Relaxed surfaces of Fe14GaAl (Cmmm)

Miller indices refer to the conventional cell with roughly a = 5.8 Å, b = 8.0 Å, c = 8.0 Å. A slab's termination, or an adsorbate's site, needn't be the most stable one. Unless it was free, the lattice is the bulk crystal's, which may come from another functional.

A (001) slab (2 Al, 28 Fe and 2 Ga atoms, net moment 73.3 μB), relaxed in r2SCAN with the first 16 atoms held:
32
Lattice="4.9939 0 0 -1.4788 4.7699 0 0 0 28.2093" pbc="T T F"
Fe 0 0 11.08
Fe 2.497 0 11.08
Fe -0.739 2.385 11.08
Fe 1.758 2.385 11.08
Fe 0.882 1.197 13.037
Fe 2.633 3.573 13.037
Fe 3.387 1.184 13.12
Fe 0.128 3.586 13.12
Al 0 0 15.09
Fe 2.497 0 15.09
Fe -0.739 2.385 15.09
Ga 1.758 2.385 15.09
Fe 0.882 1.197 17.143
Fe 3.387 1.184 17.06
Fe 0.128 3.586 17.06
Fe 2.633 3.573 17.143
Ga 1.758 2.385 7.031
Al 0 0 7.075
Fe 2.497 0 7.138
Fe -0.739 2.385 7.138
Fe 3.384 1.186 9.034
Fe 0.131 3.584 9.034
Fe 0.883 1.198 9.147
Fe 2.632 3.571 9.147
Fe 0 0 19.119
Fe 2.497 0 19.093
Fe -0.739 2.385 19.093
Fe 1.758 2.385 19.117
Fe 0.882 1.197 21.073
Fe 3.378 1.191 21.059
Fe 0.137 3.579 21.059
Fe 2.633 3.573 21.073

A (111) slab (3 Al, 42 Fe and 3 Ga atoms, net moment 111 μB), relaxed in r2SCAN with the first 16 atoms held:
48
Lattice="4.9939 0 0 1.4788 9.3309 0 0 0 24.4381" pbc="T T F"
Fe 0.739 1.219 11.19
Fe 3.236 1.219 11.19
Fe 2.361 3.508 11.17
Fe 4.866 3.586 11.201
Al 1.479 5.885 11.19
Fe 3.976 5.885 11.19
Fe 3.085 8.183 11.18
Fe 5.59 8.261 11.21
Fe 0 0 13.24
Fe 2.497 0 13.24
Fe 4.112 2.294 13.211
Fe 0.739 4.665 13.24
Ga 3.236 4.665 13.24
Fe 4.866 6.973 13.215
Fe 1.607 2.358 13.265
Fe 2.361 7.037 13.269
Al 2.963 8.322 6.81
Fe 3.033 1.279 7.113
Fe 3.862 5.921 7.133
Fe 1.375 6.011 7.125
Fe 5.476 8.36 7.112
Fe 0.513 1.308 7.192
Fe 4.73 3.63 7.156
Fe 2.251 3.66 7.168
Fe 2.306 0.118 9.122
Fe 4.818 0.07 9.139
Fe 5.592 4.751 9.1
Fe 2.255 7.132 9.077
Fe 1.459 2.429 9.151
Fe 3.955 2.428 9.151
Fe 3.089 4.797 9.179
Ga 4.744 7.128 9.165
Fe 0.939 1.096 15.309
Fe 3.435 1.16 15.28
Fe 2.461 3.414 15.342
Al 4.965 3.424 15.289
Fe 1.6 5.743 15.265
Fe 4.106 5.811 15.317
Fe 3.253 8.126 15.278
Fe 5.749 8.123 15.277
Fe 4.177 9.274 17.234
Fe 4.178 2.189 17.339
Fe 0.856 4.646 17.319
Fe 3.359 4.557 17.273
Fe 2.452 6.895 17.257
Fe 4.967 6.937 17.276
Fe 1.652 9.272 17.321
Ga 1.694 2.251 17.642

A (010) slab (3 Al, 42 Fe and 3 Ga atoms, net moment 111.5 μB), relaxed in r2SCAN with the first 16 atoms held:
48
Lattice="5.9252 0 0 0 8.0196 0 0 0 24.205" pbc="T T F"
Fe 0 0 11.09
Fe 2.963 0 11.09
Fe 1.475 1.957 11.09
Fe 4.45 1.957 11.09
Ga 0 4.01 11.09
Al 2.963 4.01 11.09
Fe 1.475 6.063 11.09
Fe 4.45 6.063 11.09
Fe 1.481 0 13.1
Fe 4.444 0 13.1
Fe 0 2.04 13.115
Fe 2.963 2.04 13.086
Fe 1.481 4.01 13.1
Fe 4.444 4.01 13.1
Fe 0 5.98 13.115
Fe 2.963 5.98 13.086
Al 0 4.01 6.943
Ga 2.963 4.01 6.886
Fe 0 0 7.082
Fe 2.963 0 7.105
Fe 1.499 1.962 7.161
Fe 4.426 1.962 7.161
Fe 1.499 6.058 7.161
Fe 4.426 6.058 7.161
Fe 1.486 4.01 9.037
Fe 4.439 4.01 9.037
Fe 1.476 0 9.081
Fe 4.45 0 9.081
Fe 0 2.034 9.08
Fe 2.963 2.03 9.11
Fe 0 5.985 9.08
Fe 2.963 5.99 9.11
Fe 0 0 15.092
Fe 2.963 0 15.093
Fe 1.487 1.97 15.1
Fe 4.438 1.97 15.1
Ga 2.963 4.01 15.15
Fe 1.487 6.05 15.1
Fe 4.438 6.05 15.1
Al 0 4.01 15.174
Fe 1.475 0 17.044
Fe 4.45 0 17.044
Fe 0 2.032 17.021
Fe 2.963 2.014 17.042
Fe 0 5.988 17.021
Fe 2.963 6.006 17.042
Fe 1.501 4.01 17.285
Fe 4.424 4.01 17.285

A (110) slab (3 Al, 42 Fe and 3 Ga atoms, net moment 112.1 μB), relaxed in r2SCAN with the first 16 atoms held:
48
Lattice="4.9939 0 0 0 8.0196 0 0 0 27.2621" pbc="T T F"
Fe 2.633 1.957 11.84
Fe 2.633 6.063 11.84
Fe 0.128 2.04 11.853
Fe 0.128 5.98 11.853
Fe 1.018 0 13.037
Fe 3.515 0 13.037
Fe 1.018 4.01 13.037
Al 3.515 4.01 13.037
Fe 1.909 2.04 14.221
Fe 4.397 1.957 14.235
Fe 1.909 5.98 14.221
Fe 4.397 6.063 14.235
Fe 0.279 0 15.422
Fe 2.776 0 15.422
Ga 0.279 4.01 15.422
Fe 2.776 4.01 15.422
Fe 3.933 1.828 7.151
Fe 1.459 1.931 7.184
Fe 1.459 6.088 7.184
Fe 3.933 6.192 7.151
Al 0.016 4.01 8.008
Fe 2.529 4.01 8.147
Fe 0.004 0 8.316
Fe 2.499 0 8.31
Fe 0.847 2.002 9.467
Fe 3.352 2.042 9.459
Fe 0.847 6.018 9.467
Fe 3.352 5.978 9.459
Ga 1.804 4.01 10.625
Fe 4.302 4.01 10.59
Fe 1.738 0 10.673
Fe 4.237 0 10.683
Fe 1.15 1.96 16.61
Fe 3.639 2.041 16.636
Fe 3.639 5.979 16.636
Fe 1.15 6.06 16.61
Fe 2.055 0 17.8
Fe 4.554 0 17.804
Al 2.064 4.01 17.793
Fe 4.558 4.01 17.807
Fe 0.414 2.053 19.028
Fe 0.414 5.967 19.028
Fe 2.9 1.985 19.077
Fe 2.9 6.034 19.077
Fe 1.434 0 20.084
Fe 3.941 0 20.085
Fe 1.541 4.01 20.208
Ga 4.025 4.01 20.253
